Relaxed structures: Si0.65625Ge0.34375/Si0.375Ge0.625 on Si0.25Ge0.75(001)

Each layer is strained to the substrate's lattice, and an alloy is one quasirandom cell.

A superlattice of the two layers (Ge47Si49), relaxed in r2SCAN:
96
Lattice="7.9139 0 0 0 7.9139 0 0 0 32.8885" pbc="T T T"
Ge 3.985 3.989 0.648
Si 3.928 7.886 0.647
Si 0.027 0.002 0.682
Ge 7.884 3.955 0.676
Si 1.994 0.02 2.015
Ge 5.92 7.897 1.995
Ge 1.988 3.935 2.062
Si 5.925 3.972 2.052
Si 2.013 1.942 3.398
Ge 5.898 1.99 3.399
Ge 5.929 5.922 3.442
Ge 1.983 5.973 3.43
Ge 0.029 1.949 4.756
Si 3.927 1.974 4.787
Si 3.954 5.938 4.819
Si 0.001 5.963 4.79
Si 3.951 0.007 6.127
Si 3.944 3.949 6.132
Ge 0.012 3.979 6.141
Si 0.003 7.893 6.137
Si 5.935 0.022 7.437
Si 5.911 3.936 7.471
Si 2.002 3.963 7.499
Si 1.977 7.908 7.465
Si 1.957 1.971 8.787
Si 5.957 1.964 8.787
Si 1.984 5.943 8.816
Ge 5.927 5.952 8.817
Ge 3.955 1.947 10.137
Si 0.002 1.953 10.13
Si 0.029 5.96 10.159
Si 3.926 5.966 10.168
Si 0.033 0.007 11.494
Ge 7.898 3.949 11.498
Ge 3.973 3.98 11.519
Si 3.924 7.894 11.519
Ge 5.937 7.905 12.835
Si 1.978 0.02 12.87
Ge 1.976 3.934 12.925
Si 5.939 3.962 12.884
Ge 5.913 1.993 14.246
Si 2.001 1.937 14.258
Ge 5.944 5.917 14.268
Ge 1.97 5.976 14.288
Ge 0.027 1.964 15.636
Si 3.932 1.966 15.622
Si 3.967 5.946 15.64
Si 7.904 5.948 15.655
Si 3.949 3.955 16.931
Si 3.983 0.002 16.968
Si 0.009 3.981 16.964
Si 7.889 7.888 17.001
Si 5.928 0.02 18.329
Ge 5.929 3.935 18.307
Ge 1.986 3.992 18.324
Ge 1.987 7.879 18.336
Ge 1.98 1.985 19.713
Si 5.934 1.957 19.681
Si 2.009 5.929 19.741
Ge 5.907 5.958 19.712
Ge 3.992 1.98 21.083
Ge 7.878 1.98 21.089
Ge 0.024 5.933 21.099
Si 3.936 5.933 21.096
Ge 0.005 0.004 22.515
Ge 3.985 3.979 22.495
Ge 7.887 3.953 22.533
Ge 3.953 7.892 22.475
Ge 1.993 0.029 23.928
Ge 1.993 3.93 23.926
Si 5.923 3.964 23.903
Ge 5.922 7.906 23.903
Si 2.01 1.978 25.323
Ge 5.905 2.007 25.292
Ge 2.005 5.938 25.33
Ge 5.907 5.907 25.299
Ge 0.024 1.982 26.688
Si 3.937 1.983 26.686
Si 3.97 5.933 26.709
Ge 7.9 5.934 26.712
Si 3.983 0.005 28.016
Si 3.956 3.954 28.014
Si 7.89 0.002 28.064
Si 0.002 3.957 28.061
Si 5.925 0.027 29.383
Ge 5.925 3.93 29.406
Ge 1.991 3.988 29.403
Ge 1.991 7.885 29.389
Si 5.928 1.94 30.763
Ge 1.986 1.975 30.784
Si 2.009 5.941 30.799
Ge 5.905 5.976 30.781
Ge 7.883 1.946 32.163
Ge 3.988 1.951 32.17
Ge 0.027 5.966 32.167
Si 3.932 5.965 32.162
